Relaxed structures from a DFT study of the reaction SnH2* → Sn* + H2(g) (elimination from an adsorbed fragment; the group's H leaves with one of its own H atoms) bridging the two atoms of one dimer (Ge and Ge) on otherwise clean Si(001)-2×1, with its top layer of Ge

They can include metastable forms and reference structures, such as a clean host or a free molecule. Learned potentials proposed many of the starting structures, and made any amorphous part.

A slab (Ge16H34Si96Sn), relaxed in r2SCAN+rVV10 with the first 64 atoms held:
147
Lattice="15.3748 0 0 0 15.3748 0 0 0 25" pbc="T T F"
H 1.922 0.789 6
H 5.766 0.789 6
H 9.609 0.789 6
H 13.453 0.789 6
H 1.922 3.055 6
H 5.766 3.055 6
H 9.609 3.055 6
H 13.453 3.055 6
H 1.922 4.633 6
H 5.766 4.633 6
H 9.609 4.633 6
H 13.453 4.633 6
H 1.922 6.899 6
H 5.766 6.899 6
H 9.609 6.899 6
H 13.453 6.899 6
H 1.922 8.476 6
H 5.766 8.476 6
H 9.609 8.476 6
H 13.453 8.476 6
H 1.922 10.742 6
H 5.766 10.742 6
H 9.609 10.742 6
H 13.453 10.742 6
H 1.922 12.32 6
H 5.766 12.32 6
H 9.609 12.32 6
H 13.453 12.32 6
H 1.922 14.586 6
H 5.766 14.586 6
H 9.609 14.586 6
H 13.453 14.586 6
Si 1.922 1.922 6.968
Si 5.766 1.922 6.968
Si 9.609 1.922 6.968
Si 13.453 1.922 6.968
Si 1.922 5.766 6.968
Si 5.766 5.766 6.968
Si 9.609 5.766 6.968
Si 13.453 5.766 6.968
Si 1.922 9.609 6.968
Si 5.766 9.609 6.968
Si 9.609 9.609 6.968
Si 13.453 9.609 6.968
Si 1.922 13.453 6.968
Si 5.766 13.453 6.968
Si 9.609 13.453 6.968
Si 13.453 13.453 6.968
Si 0 1.922 8.327
Si 3.844 1.922 8.327
Si 7.687 1.922 8.327
Si 11.531 1.922 8.327
Si 0 5.766 8.327
Si 3.844 5.766 8.327
Si 7.687 5.766 8.327
Si 11.531 5.766 8.327
Si 0 9.609 8.327
Si 3.844 9.609 8.327
Si 7.687 9.609 8.327
Si 11.531 9.609 8.327
Si 0 13.453 8.327
Si 3.844 13.453 8.327
Si 7.687 13.453 8.327
Si 11.531 13.453 8.327
Si 3.861 0 9.686
Si 7.639 0 9.687
Si 11.545 0 9.684
Si 15.326 0 9.683
Si 3.89 3.842 9.682
Si 7.67 3.84 9.676
Si 11.581 3.842 9.682
Si 15.36 3.843 9.683
Si 3.859 7.687 9.687
Si 7.649 7.687 9.69
Si 11.545 7.687 9.688
Si 15.32 7.687 9.689
Si 3.89 11.532 9.682
Si 7.67 11.535 9.676
Si 11.581 11.533 9.682
Si 15.36 11.532 9.683
Si 9.624 3.84 10.949
Si 9.625 11.536 10.95
Si 1.901 0.001 10.963
Si 9.589 0 10.969
Si 1.943 3.845 10.964
Si 1.898 7.688 10.965
Si 9.595 7.687 10.982
Si 1.943 11.532 10.964
Si 5.746 0 11.125
Si 13.431 0 11.117
Si 5.788 3.836 11.11
Si 13.477 3.845 11.118
Si 5.751 7.687 11.12
Si 13.425 7.687 11.131
Si 5.788 11.538 11.11
Si 13.477 11.529 11.118
Si 1.924 1.923 12.3
Si 9.618 1.927 12.297
Si 9.642 5.745 12.291
Si 1.919 5.766 12.303
Si 1.92 9.611 12.302
Si 9.642 9.629 12.29
Si 9.618 13.448 12.299
Si 1.925 13.454 12.3
Si 5.77 1.924 12.52
Si 13.458 1.921 12.511
Si 5.753 5.755 12.505
Si 13.443 5.756 12.525
Si 5.753 9.619 12.505
Si 13.443 9.617 12.525
Si 5.771 13.45 12.519
Si 13.458 13.452 12.511
Si 7.77 9.594 13.75
Si 0.076 1.792 13.792
Si 7.773 1.789 13.793
Si 11.466 2.049 13.792
Si 3.772 2.052 13.794
Si 3.767 5.634 13.796
Si 11.439 5.627 13.791
Si 7.769 5.783 13.751
Si 0.068 5.892 13.794
Si 0.069 9.478 13.794
Si 3.767 9.74 13.796
Si 11.438 9.747 13.791
Si 3.773 13.322 13.794
Si 11.467 13.324 13.794
Si 0.077 13.579 13.791
Si 7.772 13.587 13.795
Ge 2.911 0 14.601
Ge 10.601 -0.001 14.594
Ge 0.933 3.843 14.605
Ge 8.69 3.794 14.646
Ge 2.91 7.687 14.605
Ge 0.933 11.527 14.604
Ge 8.689 11.582 14.648
Ge 10.925 7.687 14.863
Ge 8.312 7.688 15.053
Ge 8.221 0.001 15.403
Ge 3.316 3.842 15.41
Ge 11.075 3.837 15.423
Ge 0.525 7.685 15.407
Ge 3.317 11.532 15.41
Ge 11.074 11.536 15.424
Ge 0.529 15.372 15.405
Sn 9.832 7.688 17.215
H 9.639 6.273 18.157
H 9.641 9.101 18.161

A slab (Ge16H32Si96Sn), relaxed in r2SCAN+rVV10 with the first 64 atoms held:
145
Lattice="15.3748 0 0 0 15.3748 0 0 0 25" pbc="T T F"
H 1.922 0.789 6
H 5.766 0.789 6
H 9.609 0.789 6
H 13.453 0.789 6
H 1.922 3.055 6
H 5.766 3.055 6
H 9.609 3.055 6
H 13.453 3.055 6
H 1.922 4.633 6
H 5.766 4.633 6
H 9.609 4.633 6
H 13.453 4.633 6
H 1.922 6.899 6
H 5.766 6.899 6
H 9.609 6.899 6
H 13.453 6.899 6
H 1.922 8.476 6
H 5.766 8.476 6
H 9.609 8.476 6
H 13.453 8.476 6
H 1.922 10.742 6
H 5.766 10.742 6
H 9.609 10.742 6
H 13.453 10.742 6
H 1.922 12.32 6
H 5.766 12.32 6
H 9.609 12.32 6
H 13.453 12.32 6
H 1.922 14.586 6
H 5.766 14.586 6
H 9.609 14.586 6
H 13.453 14.586 6
Si 1.922 1.922 6.968
Si 5.766 1.922 6.968
Si 9.609 1.922 6.968
Si 13.453 1.922 6.968
Si 1.922 5.766 6.968
Si 5.766 5.766 6.968
Si 9.609 5.766 6.968
Si 13.453 5.766 6.968
Si 1.922 9.609 6.968
Si 5.766 9.609 6.968
Si 9.609 9.609 6.968
Si 13.453 9.609 6.968
Si 1.922 13.453 6.968
Si 5.766 13.453 6.968
Si 9.609 13.453 6.968
Si 13.453 13.453 6.968
Si 0 1.922 8.327
Si 3.844 1.922 8.327
Si 7.687 1.922 8.327
Si 11.531 1.922 8.327
Si 0 5.766 8.327
Si 3.844 5.766 8.327
Si 7.687 5.766 8.327
Si 11.531 5.766 8.327
Si 0 9.609 8.327
Si 3.844 9.609 8.327
Si 7.687 9.609 8.327
Si 11.531 9.609 8.327
Si 0 13.453 8.327
Si 3.844 13.453 8.327
Si 7.687 13.453 8.327
Si 11.531 13.453 8.327
Si 15.33 0.002 9.682
Si 3.889 3.841 9.682
Si 7.678 3.846 9.69
Si 11.575 3.847 9.694
Si 15.348 3.848 9.694
Si 3.853 7.682 9.674
Si 7.649 7.686 9.687
Si 11.551 7.683 9.677
Si 15.334 7.679 9.673
Si 3.885 11.539 9.673
Si 7.668 11.536 9.677
Si 11.569 11.532 9.687
Si 15.365 11.537 9.674
Si 3.87 15.37 9.694
Si 7.643 15.372 9.694
Si 11.54 15.372 9.69
Si 1.905 0.001 10.964
Si 1.939 3.846 10.964
Si 9.63 3.855 10.99
Si 1.901 7.684 10.961
Si 9.604 7.684 10.969
Si 1.943 11.536 10.961
Si 9.614 11.535 10.968
Si 9.588 15.364 10.99
Si 13.432 0.015 11.112
Si 5.786 3.829 11.112
Si 13.461 3.862 11.145
Si 5.736 7.672 11.095
Si 13.444 7.666 11.095
Si 13.482 11.546 11.095
Si 5.775 11.551 11.095
Si 5.758 15.357 11.144
Si 1.921 1.923 12.298
Si 9.609 1.922 12.319
Si 1.913 5.766 12.304
Si 9.626 5.792 12.333
Si 1.922 9.611 12.29
Si 9.609 9.61 12.285
Si 9.594 13.426 12.333
Si 1.931 13.455 12.304
Si 5.717 9.616 12.436
Si 13.501 9.602 12.436
Si 5.769 1.914 12.524
Si 13.449 1.929 12.525
Si 5.744 5.752 12.497
Si 13.475 13.466 12.496
Si 13.422 5.788 12.559
Si 5.797 13.43 12.558
Si 7.698 9.501 13.656
Si 11.519 9.715 13.654
Si 0.076 1.801 13.792
Si 7.759 1.764 13.815
Si 3.767 2.041 13.791
Si 11.459 2.079 13.815
Si 3.764 5.623 13.794
Si 7.739 5.814 13.767
Si 0.065 5.906 13.802
Si 0.076 9.483 13.775
Si 3.768 9.732 13.773
Si 3.779 13.309 13.802
Si 11.481 13.405 13.767
Si 0.08 13.592 13.793
Si 11.413 5.734 13.869
Si 7.805 13.484 13.868
Ge 10.575 0.04 14.638
Ge 8.644 3.803 14.637
Ge 0.93 3.854 14.607
Ge 2.915 7.681 14.593
Ge 0.928 11.533 14.593
Ge 2.913 15.362 14.604
Ge 10.762 7.83 14.896
Ge 8.464 11.387 14.888
Ge 8.115 7.724 15.192
Ge 11.107 11.494 15.19
Ge 0.53 0.008 15.407
Ge 3.313 3.833 15.408
Ge 11.018 3.877 15.426
Ge 0.532 7.703 15.404
Ge 3.312 11.512 15.404
Ge 8.201 15.34 15.424
Sn 9.619 9.609 16.755
